Relaxed point defects in CuErO2 (R-3m)

Each is one defect in a periodic cell, named by the atoms that it adds and removes. Nearby atoms may have rearranged, and its site needn't be the most stable one. Unless it was free, the lattice is the bulk crystal's, which may come from another functional.

Er in place of one Cu atom (Cu15Er17O32, charge +2), relaxed in r2SCAN:
64
Lattice="6.943 -4.0086 -5.6682 0 8.0171 -5.6682 6.943 4.0086 5.6682" pbc="T T T"
O 7.022 4.162 -9.612
Er 8.663 2.974 -8.486
Er 6.914 5.988 -8.176
O 6.901 2.014 -7.534
O 5.145 4.911 -7.469
O 8.736 4.967 -7.434
Cu 8.952 -0.235 -5.678
Cu 7.002 1.928 -5.715
Cu 10.338 1.916 -5.659
Cu 3.521 2.104 -5.703
Cu 5.08 4.907 -5.652
Cu 12.067 4.888 -5.673
Cu 5.231 -1.069 -5.603
Cu 1.82 4.889 -5.614
Cu 8.769 4.994 -5.618
O 8.534 -1.179 -4.02
O 3.505 2.035 -3.885
O 6.909 1.972 -3.901
O 10.419 1.999 -3.852
O 12.134 4.927 -3.86
O 3.4 7.992 -3.941
O 10.374 8.015 -3.911
O 5.266 -1.077 -3.797
O 1.74 4.934 -3.792
O 5.143 4.95 -3.839
O 8.694 4.976 -3.811
O 6.939 8.078 -3.812
Er 12.147 7.006 -2.998
Er 8.645 0.987 -2.884
Er 5.199 6.998 -2.904
Er 3.465 9.99 -2.871
Er 5.201 0.983 -2.837
Er 3.47 3.968 -2.755
Er 6.928 3.979 -2.849
Er 10.401 3.997 -2.761
Er 13.863 3.98 -2.826
Er 8.673 7.003 -2.834
Er 10.388 9.975 -2.843
Er 6.936 10.019 -2.664
O 3.377 0.011 -1.879
O 10.35 -0.049 -1.877
O 6.902 5.998 -1.874
O 6.95 0.04 -1.774
O 8.648 2.934 -1.829
O 5.214 2.955 -1.782
O 3.465 6.017 -1.799
O 10.467 6.043 -1.849
O 5.134 8.967 -1.818
O 8.704 8.985 -1.759
O 1.638 2.794 -1.657
O 12.169 2.937 -1.738
Cu 3.421 -0.051 -0.076
Cu 10.278 -0.024 -0.054
Cu 6.879 6.044 -0.067
Cu 6.995 0.094 0.042
Er 0.748 1.24 0.006
Cu 8.618 2.873 -0.015
Cu 5.206 2.987 0.034
O 6.871 6.029 1.75
O 8.617 2.908 1.802
O 5.251 2.978 1.857
Er 8.668 4.977 2.499
Er 5.192 4.975 2.825
O 7.046 4.159 3.949

Er in place of one Cu atom (Cu15Er17O32, charge +1, atomic moments summing to 0.8 μB), relaxed in r2SCAN:
64
Lattice="6.943 -4.0086 -5.6682 0 8.0171 -5.6682 6.943 4.0086 5.6682" pbc="T T T"
O 7.01 4.141 -9.612
Er 8.668 2.963 -8.476
Er 6.926 -0.029 -8.437
Er 6.927 5.982 -8.18
O 6.877 2.046 -7.556
O 5.134 4.908 -7.463
O 8.743 4.951 -7.421
Cu 8.768 -0.091 -5.728
Cu 7.111 1.876 -5.72
Cu 10.23 1.898 -5.661
Cu 3.544 2.148 -5.685
Cu 5.25 -1.051 -5.571
Cu 1.846 4.847 -5.579
Cu 5.038 4.899 -5.64
Cu 8.785 4.948 -5.606
O 8.501 -1.297 -4.046
O 3.398 7.995 -3.968
O 6.854 2.02 -3.896
O 3.508 2.072 -3.861
O 12.143 4.921 -3.852
O 10.366 8.023 -3.943
O 5.259 -1.068 -3.769
O 10.484 2.062 -3.827
O 1.753 4.9 -3.751
O 5.12 4.931 -3.822
O 8.699 4.977 -3.799
O 6.962 8.092 -3.83
Er 8.654 0.989 -3.05
Er 12.155 7.01 -3.016
Er 5.201 6.999 -2.931
Er 5.21 0.998 -2.831
Er 12.133 0.979 -2.831
Er 6.922 3.983 -2.836
Er 8.681 7.007 -2.835
Er 10.387 9.972 -2.846
Er 10.408 3.996 -2.737
Er 6.942 10.025 -2.652
Er 3.458 3.983 -2.627
O 3.384 0.001 -1.899
O 10.311 -0.041 -1.919
O 8.644 2.906 -1.859
O 6.907 6.02 -1.873
O 6.989 0.052 -1.805
O 3.509 6.095 -1.829
O 10.473 6.066 -1.836
O 5.136 8.966 -1.822
O 12.17 2.942 -1.703
O 5.233 2.951 -1.749
O 8.712 8.981 -1.731
O 1.602 2.677 -1.647
Cu 3.451 -0.069 -0.098
Cu 10.222 0 -0.093
Cu 6.882 6.075 -0.063
Cu 7.031 0.134 0.019
Er 0.809 1.225 0.007
Cu 8.605 2.81 -0.045
Cu 5.132 8.887 -0.002
Cu 5.243 2.971 0.064
O 8.619 2.888 1.778
O 6.865 6.043 1.753
O 5.255 2.977 1.883
Er 8.663 4.979 2.482
Er 3.448 1.971 2.784
O 7.048 4.129 3.941

Cu in place of one O atom (Cu17Er16O31, charge +1), relaxed in r2SCAN:
64
Lattice="6.943 -4.0086 -5.6682 0 8.0171 -5.6682 6.943 4.0086 5.6682" pbc="T T T"
Er 3.459 6.036 -8.431
Er 5.129 2.916 -8.332
O 6.967 2.059 -7.517
O 5.266 4.983 -7.499
O 8.616 4.967 -7.536
Cu 3.475 1.983 -5.656
Cu 6.913 2.091 -5.689
Cu 5.288 4.949 -5.676
Cu 8.602 4.984 -5.705
Cu 1.691 5.143 -5.655
Cu 10.262 7.998 -5.664
Cu 5.194 -0.999 -5.637
Cu 0.552 7.909 -5.578
O 8.672 -1.009 -3.868
O 6.904 2.013 -3.872
O 10.467 1.975 -3.854
O 5.206 5.007 -3.86
O 8.666 5.014 -3.884
O 6.951 8.014 -3.859
O 5.178 -0.972 -3.817
O 3.493 2.011 -3.85
O 1.747 4.997 -3.845
O 12.14 5.023 -3.828
O 3.486 8.014 -3.847
O 10.445 8.032 -3.843
Er 8.686 1.019 -2.915
Er 10.402 3.977 -2.886
Er 6.959 -1.911 -2.785
Er 5.189 1.03 -2.787
Er 3.475 3.991 -2.819
Er 6.941 4.011 -2.826
Er 1.809 6.968 -2.826
Er 5.227 7.02 -2.832
Er 8.651 7.009 -2.842
Er 12.173 0.982 -2.713
O 3.427 0.021 -1.784
O 6.965 0.029 -1.815
O 10.347 -0.014 -1.802
O 1.718 2.984 -1.833
O 5.211 3.02 -1.785
O 8.683 2.993 -1.842
O 12.142 3.04 -1.783
O 3.479 6.017 -1.817
O 6.951 6.019 -1.814
O 10.354 5.973 -1.798
O 5.206 9.023 -1.805
O 8.674 9.013 -1.801
Cu 3.232 0.015 0.023
Cu 7.033 0.004 0
Cu 1.7 2.881 -0.017
Cu 5.207 3.043 0.034
Cu 8.712 2.979 -0.022
Cu 3.534 6.008 0
Cu 6.881 6.013 0.002
Cu 5.231 9.031 0.016
Cu 12.445 0.632 0.816
O 5.191 3.026 1.85
O 8.714 2.97 1.794
O 6.886 6.015 1.818
Er 3.468 2.004 2.828
Er 6.944 2.02 2.833
Er 8.655 5.004 2.77
Er 6.941 8.01 2.815
O 7.016 3.985 3.852

Cu in place of one O atom (Cu17Er16O31, charge +3), loosely relaxed in r2SCAN:
64
Lattice="6.943 -4.0086 -5.6682 0 8.0171 -5.6682 6.943 4.0086 5.6682" pbc="T T T"
Er 3.476 6.004 -8.466
Er 10.416 6.003 -8.472
O 6.952 2.059 -7.503
O 5.303 4.981 -7.526
O 8.596 4.982 -7.528
Cu 6.938 -2.598 -5.982
Cu 6.959 2.062 -5.666
Cu 5.322 5 -5.691
Cu 8.579 4.995 -5.692
Cu 5.221 -0.984 -5.622
Cu 8.675 -0.984 -5.628
Cu 12.211 5.072 -5.624
Cu 3.444 7.984 -5.613
Cu 6.94 7.998 -5.631
Cu 10.518 7.971 -5.602
O 5.215 5.013 -3.874
O 8.679 5.012 -3.874
O 5.212 -0.984 -3.819
O 8.682 -0.981 -3.822
O 3.47 1.978 -3.815
O 6.952 1.987 -3.846
O 10.419 1.982 -3.818
O 12.141 5.045 -3.818
O 1.74 5.056 -3.826
O 3.456 7.982 -3.793
O 6.944 8.005 -3.829
O 10.451 7.98 -3.784
Er 3.506 3.983 -2.869
Er 10.379 3.979 -2.851
Er 1.769 0.983 -2.83
Er 5.203 1.036 -2.782
Er 8.695 1.032 -2.776
Er 12.124 0.985 -2.844
Er 0.005 4.005 -2.838
Er 6.946 4.003 -2.827
Er 5.241 6.996 -2.82
Er 8.653 6.999 -2.82
Er 6.948 -1.833 -2.705
Er 1.886 6.934 -2.629
Er 12.006 6.927 -2.61
O 3.479 -0.016 -1.764
O 6.948 0.04 -1.764
O 10.431 -0.02 -1.755
O 1.736 3.016 -1.775
O 5.199 3.027 -1.796
O 8.688 3.022 -1.788
O 12.16 3.01 -1.771
O 3.533 5.952 -1.757
O 6.948 5.999 -1.781
O 5.225 9.019 -1.769
O 8.664 9.026 -1.78
O 10.353 5.951 -1.75
Cu 6.809 10.925 -0.068
Cu 5.21 3.02 0.021
Cu 8.677 3.026 0.026
Cu 3.5 5.934 0.049
Cu 6.943 5.958 0.038
Cu 8.575 9.15 0.033
Cu 10.385 5.926 0.054
O 5.203 2.999 1.842
O 8.69 3.004 1.845
O 6.948 5.988 1.862
Er 6.95 1.968 2.754
O 6.948 4.019 4.05

Cu in place of one O atom (Cu17Er16O31, charge -1), loosely relaxed in r2SCAN:
64
Lattice="6.943 -4.0086 -5.6682 0 8.0171 -5.6682 6.943 4.0086 5.6682" pbc="T T T"
Er 3.441 6.022 -8.385
O 6.944 2.099 -7.575
O 8.595 4.947 -7.565
O 5.281 4.953 -7.551
Cu 3.627 1.9 -5.656
Cu 6.861 2.074 -5.732
Cu 5.315 4.921 -5.722
Cu 8.583 5.005 -5.722
Cu 7.088 7.966 -5.651
Cu 5.127 -0.765 -5.629
Cu 1.577 5.676 -5.614
Cu 2.841 7.832 -5.614
Cu 10.233 7.996 -5.636
Cu 0.409 7.783 -5.458
O 8.696 -1.014 -3.872
O 6.909 1.987 -3.897
O 5.217 4.987 -3.902
O 8.674 5.025 -3.889
O 12.159 4.979 -3.873
O 5.15 -0.89 -3.792
O 3.526 1.98 -3.841
O 10.476 1.967 -3.84
O 1.78 4.882 -3.812
O 3.59 8.033 -3.813
O 6.984 7.982 -3.836
O 10.291 8.004 -3.801
Er 6.947 -1.94 -2.874
Er 8.692 1 -2.915
Er 6.947 3.998 -2.874
Er 10.421 3.991 -2.897
Er 1.843 6.943 -2.946
Er 12.098 6.97 -2.907
Er 0.029 4.005 -2.848
Er 3.476 3.98 -2.837
Er 5.231 7.007 -2.849
Er 3.484 9.988 -2.844
Er 6.976 10.033 -2.797
Er 5.188 1.014 -2.693
Er 8.659 7.011 -2.71
Er 12.178 0.982 -2.607
O 8.689 2.99 -1.855
O 3.474 0.019 -1.761
O 6.995 -0.015 -1.807
O 10.321 -0.031 -1.788
O 1.74 2.955 -1.817
O 5.245 3.049 -1.766
O 12.129 3.1 -1.779
O 6.923 5.95 -1.772
O 3.52 5.981 -1.814
O 10.461 5.977 -1.812
O 5.242 9.016 -1.813
O 8.667 8.98 -1.757
Cu 1.722 2.855 -0.012
Cu 8.726 2.973 -0.028
Cu 6.829 5.918 0.048
Cu 3.579 5.962 0.009
Cu 5.323 9.06 -0.008
Cu 5.223 3.143 0.054
Cu 12.394 0.914 0.601
O 8.727 2.963 1.793
O 5.191 3.047 1.869
O 6.889 5.996 1.862
Er 8.68 4.967 2.839
O 6.996 3.982 3.82

Cu in place of one O atom (Cu17Er16O31, charge -3), loosely relaxed in r2SCAN:
64
Lattice="6.943 -4.0086 -5.6682 0 8.0171 -5.6682 6.943 4.0086 5.6682" pbc="T T T"
Cu 6.945 3.433 -10.586
Er 3.472 5.969 -8.373
Er 10.421 5.969 -8.374
O 5.384 4.94 -7.587
O 8.508 4.937 -7.589
O 6.945 2.024 -7.525
Cu 6.941 -2.743 -6.055
Cu 8.421 4.901 -5.751
Cu 6.942 2.048 -5.68
Cu 5.467 4.901 -5.749
Cu 3.513 1.907 -5.64
Cu 10.377 1.908 -5.639
Cu 6.947 7.931 -5.639
O 5.235 4.977 -3.928
O 8.652 4.978 -3.929
O 5.096 -0.917 -3.793
O 8.796 -0.918 -3.795
O 6.942 1.926 -3.839
O 3.56 1.959 -3.826
O 10.33 1.96 -3.825
O 1.866 4.886 -3.83
O 12.022 4.889 -3.824
O 3.529 8.016 -3.796
O 6.944 8.048 -3.829
O 10.36 8.014 -3.796
Er 6.946 -1.994 -3.149
Er 6.946 3.965 -2.889
Er 1.845 6.907 -2.861
Er 12.047 6.912 -2.86
Er 5.213 7.036 -2.853
Er 8.675 7.035 -2.854
Er 1.776 0.974 -2.79
Er 12.114 0.972 -2.79
Er 3.502 3.964 -2.832
Er 10.385 3.964 -2.829
Er 5.184 0.945 -2.653
Er 8.705 0.947 -2.657
Er 6.943 10.031 -2.591
O 6.947 -0.132 -1.79
O 1.758 3.037 -1.83
O 12.134 3.038 -1.832
O 6.944 5.949 -1.84
O 3.545 5.953 -1.787
O 10.347 5.956 -1.788
O 3.45 0.002 -1.664
O 10.439 0 -1.669
O 5.264 3.009 -1.748
O 8.627 3.007 -1.745
O 5.182 8.927 -1.71
O 8.706 8.926 -1.714
Cu 1.803 2.851 0.02
Cu 12.084 2.853 0.019
Cu 6.952 5.913 -0.026
Cu 5.237 3.043 0.074
Cu 8.655 3.044 0.076
Cu 5.652 9.64 0.057
Cu 8.234 9.64 0.054
Cu 2.292 0.149 0.156
Cu 11.598 0.149 0.159
O 6.945 6.033 1.774
O 5.165 2.936 1.883
O 8.728 2.935 1.886
Er 6.946 8.028 2.707
O 6.947 4.091 3.649

Cu in place of one O atom (Cu17Er16O31, charge +2, atomic moments summing to 0.7 μB), relaxed in r2SCAN:
64
Lattice="6.943 -4.0086 -5.6682 0 8.0171 -5.6682 6.943 4.0086 5.6682" pbc="T T T"
Er 6.944 -0.008 -8.485
Er 3.477 6.01 -8.457
Er 10.415 6.011 -8.458
O 6.95 2.06 -7.51
O 5.3 4.977 -7.529
O 8.595 4.976 -7.533
Cu 6.95 -2.705 -5.859
Cu 6.955 2.077 -5.676
Cu 5.322 5 -5.692
Cu 8.576 4.996 -5.695
Cu 5.228 -1.001 -5.636
Cu 8.665 -0.999 -5.632
Cu 12.227 5.084 -5.624
Cu 3.444 8.015 -5.616
Cu 6.944 7.99 -5.636
Cu 10.491 8.009 -5.606
O 6.95 1.992 -3.852
O 5.211 5.014 -3.871
O 8.679 5.015 -3.873
O 5.191 -0.971 -3.827
O 8.7 -0.966 -3.823
O 3.468 1.98 -3.822
O 10.417 1.981 -3.824
O 1.745 5 -3.821
O 12.137 4.996 -3.816
O 3.478 8.009 -3.8
O 6.944 8.011 -3.826
O 10.419 8.007 -3.791
Er 6.946 -1.873 -2.771
Er 1.754 0.977 -2.818
Er 5.204 1.027 -2.789
Er 8.691 1.027 -2.778
Er 12.135 0.977 -2.825
Er 3.499 3.985 -2.849
Er 6.947 4.006 -2.835
Er 10.384 3.984 -2.844
Er 5.231 7.003 -2.816
Er 8.659 7.004 -2.818
Er 6.943 10.002 -2.849
Er 12.05 6.947 -2.719
Er 1.842 6.95 -2.731
O 3.478 -0.006 -1.764
O 6.946 0.009 -1.779
O 10.424 -0.008 -1.756
O 1.742 3.003 -1.775
O 5.209 3.022 -1.794
O 8.68 3.023 -1.785
O 12.147 3 -1.779
O 3.492 5.979 -1.781
O 6.945 5.999 -1.783
O 10.393 5.978 -1.778
O 5.214 9.015 -1.768
O 8.672 9.017 -1.773
Cu 5.212 3.014 0.024
Cu 8.678 3.02 0.032
Cu 10.408 5.949 0.036
Cu 3.472 5.956 0.034
Cu 6.942 5.964 0.037
Cu 8.582 9.11 0.039
Cu 6.899 11.022 0.136
O 5.201 2.993 1.845
O 8.687 2.995 1.851
O 6.945 5.991 1.861
O 6.943 3.982 4.007

Cu in place of one O atom (Cu17Er16O31, charge -2, atomic moments summing to 0.8 μB), loosely relaxed in r2SCAN:
64
Lattice="6.943 -4.0086 -5.6682 0 8.0171 -5.6682 6.943 4.0086 5.6682" pbc="T T T"
Cu 6.959 3.384 -10.671
Er 3.47 5.972 -8.377
Er 10.422 5.971 -8.377
O 5.382 4.943 -7.587
O 8.512 4.944 -7.582
O 6.944 2.018 -7.499
Cu 6.954 -2.69 -6.001
Cu 6.947 2.016 -5.651
Cu 5.458 4.903 -5.747
Cu 8.434 4.907 -5.742
Cu 3.514 1.908 -5.642
Cu 10.37 1.908 -5.643
Cu 6.942 7.954 -5.636
O 5.223 4.972 -3.928
O 8.663 4.974 -3.922
O 5.094 -0.917 -3.794
O 8.803 -0.908 -3.79
O 6.944 1.919 -3.81
O 3.553 1.964 -3.827
O 10.329 1.969 -3.827
O 1.845 4.895 -3.813
O 12.036 4.884 -3.807
O 3.484 8.017 -3.824
O 10.406 8.019 -3.827
O 6.942 8.061 -3.829
Er 6.95 -1.961 -3.098
Er 6.944 3.973 -2.885
Er 5.204 7.035 -2.881
Er 8.683 7.036 -2.883
Er 3.499 3.967 -2.826
Er 10.386 3.967 -2.818
Er 1.831 6.91 -2.837
Er 12.059 6.905 -2.843
Er 5.175 0.959 -2.65
Er 8.715 0.961 -2.645
Er 6.939 10.027 -2.578
O 6.944 5.978 -1.869
O 6.945 -0.113 -1.785
O 1.75 3.009 -1.816
O 12.143 2.993 -1.811
O 3.529 5.968 -1.792
O 10.357 5.972 -1.79
O 3.407 0.005 -1.664
O 10.495 0.004 -1.671
O 5.255 3.017 -1.749
O 8.631 3.017 -1.741
O 5.164 8.918 -1.722
O 8.717 8.926 -1.727
Cu 6.951 5.968 -0.054
Cu 1.803 2.912 0.029
Cu 12.093 2.905 0.029
Cu 2.374 0.149 0.126
Cu 11.515 0.097 0.118
Cu 5.241 3.04 0.07
Cu 8.644 3.045 0.079
Cu 5.684 9.533 0.069
Cu 8.208 9.496 0.069
O 6.947 6.041 1.753
O 5.184 2.928 1.88
O 8.705 2.933 1.889
Er 6.942 8.021 2.748
Er 5.189 4.981 2.799
Er 8.701 4.982 2.821
O 6.94 4.107 3.707

Cu in place of one O atom (Cu17Er16O31, charge -4, atomic moments summing to 0.8 μB), relaxed in r2SCAN:
64
Lattice="6.943 -4.0086 -5.6682 0 8.0171 -5.6682 6.943 4.0086 5.6682" pbc="T T T"
Cu 6.944 3.459 -10.457
Er 3.477 5.971 -8.389
Er 10.414 5.971 -8.388
O 5.349 4.972 -7.554
O 8.541 4.969 -7.555
O 6.945 1.973 -7.473
Cu 6.945 -2.822 -6.108
Cu 5.432 4.955 -5.728
Cu 8.457 4.954 -5.728
Cu 3.514 1.9 -5.632
Cu 10.376 1.903 -5.632
Cu 6.946 2.003 -5.642
Cu 6.948 7.926 -5.643
O 5.238 4.982 -3.907
O 8.649 4.984 -3.906
O 5.105 -0.921 -3.813
O 8.786 -0.921 -3.813
O 6.942 1.927 -3.808
O 3.567 1.961 -3.82
O 10.321 1.964 -3.821
O 1.876 4.912 -3.834
O 12.013 4.915 -3.83
O 3.515 8.003 -3.796
O 6.945 8.035 -3.83
O 10.373 8.001 -3.798
Er 6.945 -2.061 -3.215
Er 6.945 3.967 -2.874
Er 1.778 0.976 -2.781
Er 12.11 0.977 -2.782
Er 3.492 3.973 -2.83
Er 10.397 3.975 -2.828
Er 1.808 6.938 -2.839
Er 12.082 6.941 -2.839
Er 5.202 7.041 -2.848
Er 8.687 7.04 -2.846
Er 5.19 0.924 -2.656
Er 8.699 0.927 -2.659
Er 6.945 10.016 -2.58
O 1.755 3.053 -1.863
O 12.138 3.053 -1.865
O 6.947 -0.142 -1.79
O 5.26 3.003 -1.752
O 8.632 3.003 -1.751
O 3.548 5.953 -1.776
O 6.944 5.953 -1.84
O 10.344 5.955 -1.775
O 3.459 -0.007 -1.672
O 10.429 -0.007 -1.677
O 5.166 8.923 -1.721
O 8.724 8.923 -1.722
Cu 1.753 2.81 -0.005
Cu 12.137 2.809 -0.007
Cu 6.946 5.91 -0.029
Cu 2.287 0.165 0.14
Cu 11.602 0.164 0.139
Cu 5.216 3.045 0.068
Cu 8.677 3.046 0.069
Cu 5.689 9.67 0.056
Cu 8.2 9.67 0.053
O 6.944 6.039 1.765
O 5.154 2.934 1.874
O 8.738 2.935 1.875
Er 6.945 8.043 2.676
O 6.944 4.069 3.573

Cu in place of one Er atom (Cu17Er15O32, charge -2), relaxed in r2SCAN:
64
Lattice="6.943 -4.0086 -5.6682 0 8.0171 -5.6682 6.943 4.0086 5.6682" pbc="T T T"
O 6.943 3.983 -9.547
Er 3.474 5.997 -8.476
Er 10.414 5.998 -8.475
O 5.255 4.997 -7.556
O 8.636 4.998 -7.553
O 6.943 2.012 -7.528
Cu 5.084 5.124 -5.762
Cu 8.802 5.125 -5.759
Cu 6.943 1.826 -5.73
Cu 6.942 7.949 -5.654
Cu 3.479 7.997 -5.651
Cu 10.409 7.994 -5.649
O 6.943 1.662 -3.96
O 4.914 5.189 -4.001
O 8.971 5.189 -3.998
O 5.17 -0.998 -3.86
O 8.719 -0.997 -3.861
O 1.703 4.994 -3.868
O 12.181 4.993 -3.87
O 3.465 1.97 -3.843
O 10.421 1.969 -3.844
O 3.475 8.031 -3.837
O 6.943 8.002 -3.847
O 10.41 8.029 -3.836
Er 6.945 -1.997 -2.924
Er 3.518 4.025 -2.912
Er 10.368 4.023 -2.913
Er 1.75 6.996 -2.861
Er 12.135 6.995 -2.861
Er 6.946 9.992 -2.854
Er 1.748 0.999 -2.792
Er 5.242 1.022 -2.837
Er 8.646 1.022 -2.837
Er 12.138 0.999 -2.792
Er 0 3.998 -2.826
Er 5.246 6.922 -2.812
Er 8.639 6.922 -2.81
O 6.944 -0.061 -1.795
O 3.478 -0.012 -1.795
O 10.413 -0.013 -1.793
O 1.741 3.014 -1.82
O 5.101 2.997 -1.774
O 8.784 2.996 -1.776
O 12.147 3.014 -1.821
O 3.443 5.99 -1.793
O 10.442 5.986 -1.794
O 5.219 9.021 -1.823
O 8.672 9.02 -1.823
Cu 6.943 3.402 -1.708
O 6.94 6.099 -1.75
Cu 5.093 3.02 0.04
Cu 8.795 3.022 0.038
Cu 1.773 3.072 -0.006
Cu 12.115 3.072 -0.006
Cu 3.456 5.941 0.014
Cu 10.428 5.942 0.014
Cu 6.94 5.969 0.033
Cu 5.213 9.035 -0.014
Cu 8.672 9.033 -0.013
Cu 6.939 11.968 -0.011
O 5.195 3.009 1.846
O 8.696 3.011 1.845
O 6.942 5.975 1.852
O 6.943 3.981 3.854

Cu in place of one Er atom (Cu17Er15O32, charge -1, atomic moments summing to 1 μB), relaxed in r2SCAN:
64
Lattice="6.943 -4.0086 -5.6682 0 8.0171 -5.6682 6.943 4.0086 5.6682" pbc="T T T"
O 6.942 3.992 -9.51
O 5.217 5.005 -7.506
O 8.672 5.004 -7.516
O 6.945 1.997 -7.426
Cu 5.214 -1.009 -5.662
Cu 8.671 -1.01 -5.664
Cu 3.474 1.981 -5.652
Cu 1.751 5.007 -5.66
Cu 5.174 4.986 -5.69
Cu 8.733 4.994 -5.703
Cu 12.138 5.009 -5.661
Cu 3.474 7.983 -5.657
Cu 10.41 7.982 -5.658
Cu 6.943 2.142 -5.596
Cu 6.944 7.982 -5.644
O 5.129 5.008 -3.897
O 8.782 5.023 -3.912
O 5.203 -0.983 -3.847
O 8.68 -0.981 -3.85
O 3.466 1.983 -3.839
O 10.418 1.984 -3.84
O 6.942 2.168 -3.774
O 1.724 5.004 -3.843
O 12.163 5.005 -3.844
O 3.486 7.983 -3.84
O 6.944 7.974 -3.822
O 10.401 7.985 -3.84
Er 6.943 -1.993 -2.85
Er 12.147 0.987 -2.822
Er 5.226 1.058 -2.798
Er 8.658 1.059 -2.801
Er 3.511 3.993 -2.829
Cu 6.943 3.956 -2.788
Er 10.374 3.996 -2.832
Er 5.231 6.908 -2.833
Er 8.658 6.908 -2.834
Er 1.74 6.994 -2.821
Er 12.147 6.995 -2.819
Er 3.473 10.004 -2.837
Er 6.943 9.98 -2.802
Er 10.413 10.003 -2.835
O 6.945 5.767 -1.863
O 3.477 -0.013 -1.807
O 6.944 -0.001 -1.799
O 10.406 -0.012 -1.807
O 1.717 2.984 -1.813
O 5.15 2.989 -1.767
O 8.724 2.997 -1.775
O 12.167 2.986 -1.811
O 3.464 5.994 -1.796
O 10.424 5.994 -1.795
O 5.201 8.973 -1.807
O 8.686 8.974 -1.807
Cu 5.191 3.02 0.028
Cu 8.686 3.016 0.022
Cu 6.945 5.795 -0.038
Cu 3.469 5.989 0.016
Cu 6.943 12.001 0.013
O 5.219 2.986 1.844
O 8.665 2.982 1.839
O 6.94 5.985 1.786
Er 8.679 4.993 2.843
Er 6.943 8.007 2.835
O 6.942 3.988 3.867
